Relaxed structures from a DFT study of gaseous LiMe; name: methyllithium

They can include metastable forms and fragments. An ion may have rearranged or come apart. Learned potentials proposed many of the starting structures.

The neutral form of LiMe (1 C, 3 H and 1 Li atoms, singlet), relaxed in ωB97X-D3(BJ):
5
pbc="F F F"
Li 0.525 -1.068 1.389
C -0.039 0.079 -0.103
H -1.021 0.545 0.062
H -0.123 -0.465 -1.055
H 0.658 0.909 -0.293

The cation of LiMe (1 C, 3 H and 1 Li atoms, charge +1, doublet), relaxed in ωB97X-D3(BJ):
5
pbc="F F F"
Li 0.518 -1.067 1.473
C -0.103 0.212 -0.293
H -1.061 0.531 0.11
H -0.089 -0.579 -1.038
H 0.735 0.904 -0.252

The anion of LiMe (1 C, 3 H and 1 Li atoms, charge -1, doublet), relaxed in ωB97X-D3(BJ):
5
pbc="F F F"
Li 0.865 1.65 0.207
C -0.067 -0.129 -0.016
H -1.121 -0.104 0.308
H 0.407 -0.939 0.564
H -0.083 -0.478 -1.063
